Relaxed structures: Fm-3m Al(111) on P21/m ZrS3(001)

11 cells of Al(111) on 4 of ZrS3(001), with [2-31] along [010]; the film is strained by +2.9% and −3.5% in the plane and +0.6% along its normal. The learned potential PET-MAD placed the film on the substrate, for up to three pairs of terminations. DFT then relaxed up to 6 Å on each side of the interface, with the rest of the substrate held and the rest of the film rigid, and the same atoms of each slab alone.

The interface (Al66S72Zr24), relaxed in r2SCAN+rVV10:
162
Lattice="7.2734 0 0 0 10.2858 0 0 0 51.2" pbc="T T F"
S 0.91 5.057 6.545
S 4.546 5.057 6.545
S 0.91 10.2 6.545
S 4.546 10.2 6.545
S 0.903 1.978 6.552
S 4.54 1.978 6.552
S 0.903 7.121 6.552
S 4.54 7.121 6.552
Zr 2.726 0.947 8.121
Zr 6.362 0.947 8.121
Zr 2.726 6.089 8.121
Zr 6.362 6.089 8.121
S 2.728 3.518 9.033
S 6.364 3.518 9.033
S 2.728 8.661 9.033
S 6.364 8.661 9.033
S 0.908 0.942 9.985
S 4.545 0.942 9.985
S 0.908 6.085 9.985
S 4.545 6.085 9.985
Zr 0.909 3.515 10.896
Zr 4.546 3.515 10.896
Zr 0.909 8.658 10.896
Zr 4.546 8.658 10.896
S 2.728 2.474 12.456
S 6.364 2.474 12.456
S 2.728 4.537 12.476
S 6.364 4.537 12.476
S 2.728 7.617 12.456
S 6.364 7.617 12.456
S 2.728 9.68 12.476
S 6.364 9.68 12.476
S 0.909 1.086 15.496
S 4.546 1.086 15.496
S 0.909 3.149 15.516
S 4.546 3.149 15.516
S 0.909 6.229 15.496
S 4.546 6.229 15.496
S 0.909 8.292 15.516
S 4.546 8.292 15.516
Zr 2.728 2.108 17.076
Zr 6.364 2.108 17.076
Zr 2.728 7.251 17.076
Zr 6.364 7.251 17.076
S 2.728 4.681 17.973
S 6.364 4.681 17.973
S 2.728 9.824 17.973
S 6.364 9.824 17.973
S 0.909 2.108 18.945
S 4.546 2.108 18.945
S 0.909 7.251 18.945
S 4.546 7.251 18.945
Zr 0.909 4.681 19.843
Zr 4.546 4.681 19.843
Zr 0.909 9.823 19.843
Zr 4.546 9.823 19.843
S 2.728 0.56 21.422
S 6.364 0.56 21.422
S 2.728 3.64 21.402
S 6.364 3.64 21.402
S 2.728 5.703 21.422
S 6.364 5.703 21.422
S 2.728 8.783 21.402
S 6.364 8.783 21.402
S 0.909 2.251 24.442
S 4.546 2.251 24.442
S 0.909 7.394 24.442
S 4.546 7.394 24.442
S 0.909 4.315 24.462
S 4.546 4.315 24.462
S 0.909 9.458 24.462
S 4.546 9.458 24.462
Zr 2.728 3.274 26.022
Zr 6.364 3.274 26.022
Zr 2.728 8.417 26.022
Zr 6.364 8.417 26.022
S 6.339 5.839 26.86
S 2.742 5.864 26.933
S 2.712 0.715 26.999
S 6.383 0.7 26.957
S 4.547 3.31 27.847
S 0.892 3.284 27.854
S 0.948 8.412 27.926
S 4.52 8.412 27.932
Zr 0.824 5.811 28.729
Zr 4.598 0.796 28.842
Zr 4.626 5.845 28.794
Zr 0.852 0.785 28.902
S 6.348 4.57 30.248
S 2.692 4.88 30.177
S 2.729 2.032 30.271
S 6.294 2.169 30.28
S 6.452 6.986 30.31
S 6.371 9.726 30.286
S 2.802 10.227 30.491
S 2.88 7.632 31.529
Al 2.472 5.558 32.51
Al 6.368 9.633 32.673
Al 5.772 2.088 32.772
Al 7.015 6.762 32.897
Al 3.106 2.91 33.049
Al 0.44 3.97 33.122
Al 5.072 4.809 33.121
Al 3.758 0.253 33.151
Al 1.05 1.157 33.222
Al 4.478 7.738 33.162
Al 1.635 8.716 33.17
Al 2.046 4.267 35.343
Al 3.982 6.136 35.349
Al 1.382 7.024 35.298
Al 5.364 0.533 35.353
Al 2.715 1.462 35.423
Al 0.045 2.412 35.411
Al 4.694 3.298 35.364
Al 6.655 5.209 35.392
Al 6.036 8.001 35.404
Al 3.353 8.919 35.385
Al 0.684 9.895 35.459
Al 6.944 0.839 37.664
Al 4.299 1.774 37.664
Al 1.654 2.709 37.664
Al 6.283 3.644 37.664
Al 3.638 4.579 37.664
Al 0.993 5.514 37.664
Al 5.621 6.449 37.664
Al 2.977 7.384 37.664
Al 0.332 8.319 37.664
Al 4.96 9.254 37.664
Al 2.315 10.189 37.664
Al 3.858 0.215 39.974
Al 1.213 1.15 39.974
Al 5.842 2.086 39.974
Al 3.197 3.021 39.974
Al 0.552 3.956 39.974
Al 5.181 4.891 39.974
Al 2.536 5.826 39.974
Al 7.164 6.761 39.974
Al 4.519 7.696 39.974
Al 1.875 8.631 39.974
Al 6.503 9.566 39.974
Al 5.447 0.51 42.274
Al 2.802 1.445 42.274
Al 0.157 2.381 42.274
Al 4.786 3.316 42.274
Al 2.141 4.251 42.274
Al 6.77 5.186 42.274
Al 4.125 6.121 42.274
Al 1.48 7.056 42.274
Al 6.108 7.991 42.274
Al 3.463 8.926 42.274
Al 0.819 9.861 42.274
Al 7.013 0.808 44.6
Al 4.368 1.744 44.6
Al 1.723 2.679 44.6
Al 6.352 3.614 44.6
Al 3.707 4.549 44.6
Al 1.062 5.484 44.6
Al 5.691 6.419 44.6
Al 3.046 7.354 44.6
Al 0.401 8.289 44.6
Al 5.029 9.224 44.6
Al 2.384 10.159 44.6

The strained slab of Fm-3m Al(111) alone (Al66), relaxed in r2SCAN+rVV10:
66
Lattice="7.2734 0 0 0 10.2858 0 0 0 25.6" pbc="T T F"
Al 3.687 0.233 7.022
Al 1.042 1.166 7.022
Al 5.67 2.102 7.022
Al 3.026 3.037 7.022
Al 0.382 3.972 7.022
Al 5.01 4.907 7.022
Al 2.365 5.847 7.027
Al 6.992 6.778 7.021
Al 4.347 7.713 7.023
Al 1.703 8.647 7.022
Al 6.331 9.583 7.02
Al 5.259 0.524 9.346
Al 2.615 1.459 9.346
Al 7.244 2.394 9.346
Al 4.599 3.329 9.345
Al 1.954 4.264 9.346
Al 6.582 5.199 9.346
Al 3.938 6.135 9.347
Al 1.294 7.069 9.345
Al 5.921 8.004 9.346
Al 3.276 8.94 9.346
Al 0.632 9.875 9.346
Al 6.842 0.823 11.645
Al 4.197 1.758 11.645
Al 1.552 2.693 11.645
Al 6.181 3.628 11.645
Al 3.536 4.564 11.645
Al 0.891 5.499 11.645
Al 5.519 6.434 11.645
Al 2.874 7.369 11.645
Al 0.23 8.304 11.645
Al 4.858 9.239 11.645
Al 2.213 10.174 11.645
Al 3.756 0.2 13.954
Al 1.111 1.135 13.954
Al 5.74 2.07 13.954
Al 3.095 3.005 13.954
Al 0.45 3.94 13.954
Al 5.079 4.875 13.954
Al 2.434 5.81 13.954
Al 7.062 6.745 13.954
Al 4.417 7.68 13.954
Al 1.772 8.616 13.954
Al 6.401 9.55 13.954
Al 5.345 0.495 16.255
Al 2.7 1.43 16.255
Al 0.055 2.365 16.255
Al 4.684 3.3 16.255
Al 2.039 4.235 16.255
Al 6.668 5.17 16.255
Al 4.023 6.105 16.255
Al 1.378 7.04 16.255
Al 6.006 7.975 16.255
Al 3.361 8.91 16.255
Al 0.717 9.845 16.255
Al 6.911 0.793 18.58
Al 4.266 1.728 18.58
Al 1.621 2.663 18.58
Al 6.25 3.598 18.58
Al 3.605 4.533 18.58
Al 0.96 5.468 18.58
Al 5.588 6.403 18.58
Al 2.944 7.338 18.58
Al 0.299 8.274 18.58
Al 4.927 9.209 18.58
Al 2.282 10.144 18.58
